Relaxed structures: F-43m InP(110) on Pm-3m BaSnO3(110)

1 cell of InP(110) on 1 of BaSnO3(110), with [1-10] along [001]; the film is strained by −0.9% and −0.9% in the plane and +0.8% along its normal. The learned potential PET-MAD placed the film on the substrate, for up to three pairs of terminations. DFT then relaxed up to 6 Å on each side of the interface, with the rest of the substrate held and the rest of the film rigid, and the same atoms of each slab alone.

The interface (7 Ba, 11 In, 21 O, 11 P and 7 Sn atoms), relaxed in r2SCAN+rVV10:
57
Lattice="4.1233 0 0 0 5.8312 0 0 0 56" pbc="T T F"
O 2.063 4.471 6.55
Ba 0.001 5.684 7.558
O 0.001 2.621 7.702
Sn 2.063 2.974 7.799
O 2.062 1.304 8.997
O 2.058 4.23 9.37
O 4.123 0.017 10.629
Sn 2.061 5.826 10.633
Ba 4.121 2.889 10.68
O 2.062 1.458 12.102
O 2.062 4.373 12.102
Ba 0 0 13.56
O 0 2.916 13.56
Sn 2.062 2.916 13.56
O 2.062 1.458 15.018
O 2.062 4.373 15.018
O 0 0 16.475
Sn 2.062 0 16.475
Ba 0 2.916 16.475
O 2.062 1.458 17.933
O 2.062 4.373 17.933
Ba 0 0 19.391
O 0 2.916 19.391
Sn 2.062 2.916 19.391
O 2.062 1.458 20.849
O 2.062 4.373 20.849
O 0 0.023 22.294
Ba 0 2.907 22.261
Sn 2.062 5.823 22.316
O 2.062 4.279 23.636
O 2.062 1.252 23.971
O 0 2.804 25.009
Sn 2.062 2.922 25.113
Ba 0 5.689 25.397
O 2.062 4.288 26.547
P 0 1.743 28.102
In 2.062 3.205 28.441
In 4.123 0.449 30.28
P 2.061 4.803 30.375
P 4.122 1.853 32.422
In 2.061 3.328 32.45
In 4.121 0.425 34.531
P 2.061 4.781 34.532
P 4.122 1.865 36.629
In 2.059 3.34 36.628
In 4.121 0.425 38.725
P 2.061 4.781 38.725
P 4.122 1.865 40.822
In 2.059 3.34 40.822
In 4.121 0.425 42.919
P 2.061 4.781 42.919
P 0.003 1.832 45.04
In 2.064 3.316 44.978
P 2.07 4.771 47.083
In 0.008 0.409 47.189
In 2.063 2.919 48.769
P 0.004 1.676 49.431

The strained slab of F-43m InP(110) alone (11 In and 11 P atoms), relaxed in r2SCAN+rVV10:
22
Lattice="4.1233 0 0 0 5.8312 0 0 0 34.56" pbc="T T F"
P 4.117 1.642 6.558
In 2.055 2.89 7.229
In 4.117 0.396 8.8
P 2.056 4.748 8.92
P 4.118 1.804 10.963
In 2.056 3.288 11.02
In 4.116 0.394 13.088
P 2.056 4.75 13.088
P 4.117 1.834 15.185
In 2.054 3.31 15.184
In 4.116 0.394 17.281
P 2.056 4.75 17.282
P 4.117 1.834 19.379
In 2.054 3.31 19.378
In 4.116 0.394 21.475
P 2.056 4.75 21.476
In 2.059 3.285 23.534
P 4.121 1.802 23.597
P 2.065 4.741 25.639
In 0.003 0.378 25.745
In 2.058 2.889 27.326
P 4.122 1.645 27.988
